Relaxed structures: Fm-3m Al(110) on Fm-3m CsF(110)

9 cells of Al(110) on 4 of CsF(110), with [1-10] along [1-10]; the film is strained by −0.3% and −0.3% in the plane and +0.4% along its normal. The learned potential PET-MAD placed the film on the substrate, for up to three pairs of terminations. DFT then relaxed up to 6 Å on each side of the interface, with the rest of the substrate held and the rest of the film rigid, and the same atoms of each slab alone.

The interface (Al81Cs36F36), relaxed in r2SCAN+rVV10:
153
Lattice="8.4155 0 0 0 11.9013 0 0 0 44.8" pbc="T T F"
Cs 4.206 0.001 6.857
Cs 8.414 0.001 6.857
Cs 4.206 5.952 6.857
Cs 8.414 5.952 6.857
F 0.012 2.971 7.056
F 4.22 2.971 7.056
F 0.012 8.922 7.056
F 4.22 8.922 7.056
F 2.097 0.006 8.823
F 6.305 0.006 8.823
F 2.097 5.956 8.823
F 6.305 5.956 8.823
Cs 2.116 2.983 8.974
Cs 6.324 2.983 8.974
Cs 2.116 8.933 8.974
Cs 6.324 8.933 8.974
Cs 4.195 0 11.065
Cs 8.403 0 11.065
F 0.003 2.975 11.123
F 4.211 2.975 11.123
Cs 4.195 5.95 11.065
Cs 8.403 5.95 11.065
F 0.003 8.925 11.123
F 4.211 8.925 11.123
F 2.104 0 13.201
F 6.312 0 13.201
Cs 2.104 2.975 13.201
Cs 6.312 2.975 13.201
F 2.104 5.951 13.201
F 6.312 5.951 13.201
Cs 2.104 8.926 13.201
Cs 6.312 8.926 13.201
Cs 0 0 15.305
Cs 4.208 0 15.305
F 0 2.975 15.305
F 4.208 2.975 15.305
Cs 0 5.951 15.305
Cs 4.208 5.951 15.305
F 0 8.926 15.305
F 4.208 8.926 15.305
F 2.104 0 17.409
F 6.312 0 17.409
Cs 2.104 2.975 17.409
Cs 6.312 2.975 17.409
F 2.104 5.951 17.409
F 6.312 5.951 17.409
Cs 2.104 8.926 17.409
Cs 6.312 8.926 17.409
F 8.365 2.954 19.347
F 4.199 3.015 19.464
Cs 0.025 6.042 19.498
Cs 4.203 -0.001 19.603
Cs 4.234 6.04 19.579
Cs 8.406 11.816 19.555
F 0.002 8.916 19.779
F 4.188 8.973 19.826
Cs 1.996 3.087 21.298
Cs 6.338 3.059 21.42
F 2.119 6.027 21.631
F 6.454 5.997 21.586
F 1.987 0.028 21.693
F 6.401 0.019 21.691
Cs 6.309 8.915 22.041
Cs 2.134 8.932 22.072
F 4.082 2.897 22.861
Cs 4.202 0.352 23.64
Cs 8.379 0.925 23.778
Cs 4.449 5.495 23.762
Cs 0.142 5.63 23.781
F 6.704 3.399 24.655
F 6.622 7.561 24.712
F 3.696 8.126 24.703
Al 3.72 7.777 26.45
Al 6.609 3.414 26.451
Al 6.636 7.568 26.491
Al 1.067 3.424 26.702
Al 3.804 3.403 26.738
Al 6.601 11.269 26.692
Al 1.003 7.539 26.783
Al 1.048 11.232 26.753
Al 3.796 11.254 26.885
Al 5.196 5.567 27.764
Al 8.011 1.454 27.94
Al 2.436 5.503 27.95
Al 7.973 5.451 27.875
Al 5.239 1.459 27.976
Al 2.412 1.439 28.069
Al 5.227 9.318 28.1
Al 7.983 9.373 28.13
Al 2.403 9.362 28.217
Al 0.999 3.474 29.45
Al 6.597 3.486 29.394
Al 3.831 3.474 29.467
Al 0.983 7.375 29.52
Al 3.82 7.377 29.499
Al 6.603 7.363 29.476
Al 0.987 11.389 29.531
Al 6.603 11.391 29.491
Al 3.825 11.378 29.572
Al 2.405 1.49 30.875
Al 5.221 1.488 30.872
Al 8.004 1.493 30.851
Al 2.402 5.416 30.867
Al 5.212 5.414 30.876
Al 8.008 5.405 30.867
Al 2.395 9.382 30.927
Al 5.221 9.377 30.908
Al 8.002 9.387 30.903
Al 1 3.444 32.31
Al 3.805 3.444 32.31
Al 6.61 3.444 32.31
Al 1 7.411 32.31
Al 3.805 7.411 32.31
Al 6.61 7.411 32.31
Al 1 11.378 32.31
Al 3.805 11.378 32.31
Al 6.61 11.378 32.31
Al 2.403 1.459 33.752
Al 5.208 1.459 33.752
Al 8.014 1.459 33.752
Al 2.403 5.426 33.752
Al 5.208 5.426 33.752
Al 8.014 5.426 33.752
Al 2.403 9.393 33.752
Al 5.208 9.393 33.752
Al 8.014 9.393 33.752
Al 1.001 3.442 35.126
Al 3.806 3.442 35.126
Al 6.611 3.442 35.126
Al 1.001 7.41 35.126
Al 3.806 7.41 35.126
Al 6.611 7.41 35.126
Al 1.001 11.377 35.126
Al 3.806 11.377 35.126
Al 6.611 11.377 35.126
Al 2.402 1.459 36.599
Al 5.207 1.459 36.599
Al 8.012 1.459 36.599
Al 2.402 5.426 36.599
Al 5.207 5.426 36.599
Al 8.012 5.426 36.599
Al 2.402 9.393 36.599
Al 5.207 9.393 36.599
Al 8.012 9.393 36.599
Al 1 3.444 37.925
Al 3.805 3.444 37.925
Al 6.61 3.444 37.925
Al 1 7.411 37.925
Al 3.805 7.411 37.925
Al 6.61 7.411 37.925
Al 1 11.379 37.925
Al 3.805 11.379 37.925
Al 6.61 11.379 37.925

The strained slab of Fm-3m Al(110) alone (Al81), relaxed in r2SCAN+rVV10:
81
Lattice="8.4155 0 0 0 11.9013 0 0 0 25.6" pbc="T T F"
Al 0.999 3.456 7.193
Al 3.804 3.456 7.193
Al 6.609 3.456 7.193
Al 0.999 7.423 7.193
Al 3.804 7.423 7.193
Al 6.609 7.423 7.193
Al 0.999 11.39 7.193
Al 3.804 11.39 7.193
Al 6.609 11.39 7.193
Al 2.401 1.474 8.521
Al 5.206 1.474 8.521
Al 8.011 1.474 8.521
Al 2.401 5.441 8.521
Al 5.206 5.441 8.521
Al 8.011 5.441 8.521
Al 2.401 9.409 8.521
Al 5.206 9.409 8.521
Al 8.011 9.409 8.521
Al 0.998 3.458 9.982
Al 3.803 3.458 9.982
Al 6.609 3.458 9.982
Al 0.998 7.425 9.982
Al 3.803 7.425 9.982
Al 6.609 7.425 9.982
Al 0.998 11.392 9.982
Al 3.803 11.392 9.982
Al 6.609 11.392 9.982
Al 2.4 1.475 11.365
Al 5.206 1.475 11.365
Al 8.011 1.475 11.365
Al 2.4 5.442 11.365
Al 5.206 5.442 11.365
Al 8.011 5.442 11.365
Al 2.4 9.409 11.365
Al 5.206 9.409 11.365
Al 8.011 9.409 11.365
Al 0.997 3.459 12.792
Al 3.802 3.459 12.792
Al 6.607 3.459 12.792
Al 0.997 7.427 12.792
Al 3.802 7.427 12.792
Al 6.607 7.427 12.792
Al 0.997 11.394 12.792
Al 3.802 11.394 12.792
Al 6.607 11.394 12.792
Al 2.401 1.474 14.233
Al 5.206 1.474 14.233
Al 8.011 1.474 14.233
Al 2.401 5.441 14.233
Al 5.206 5.441 14.233
Al 8.011 5.441 14.233
Al 2.401 9.409 14.233
Al 5.206 9.409 14.233
Al 8.011 9.409 14.233
Al 0.998 3.458 15.608
Al 3.803 3.458 15.608
Al 6.608 3.458 15.608
Al 0.998 7.425 15.608
Al 3.803 7.425 15.608
Al 6.608 7.425 15.608
Al 0.998 11.392 15.608
Al 3.803 11.392 15.608
Al 6.608 11.392 15.608
Al 2.399 1.475 17.081
Al 5.204 1.475 17.081
Al 8.009 1.475 17.081
Al 2.399 5.442 17.081
Al 5.204 5.442 17.081
Al 8.009 5.442 17.081
Al 2.399 9.409 17.081
Al 5.204 9.409 17.081
Al 8.009 9.409 17.081
Al 0.997 3.46 18.407
Al 3.802 3.46 18.407
Al 6.607 3.46 18.407
Al 0.997 7.427 18.407
Al 3.802 7.427 18.407
Al 6.607 7.427 18.407
Al 0.997 11.394 18.407
Al 3.802 11.394 18.407
Al 6.607 11.394 18.407
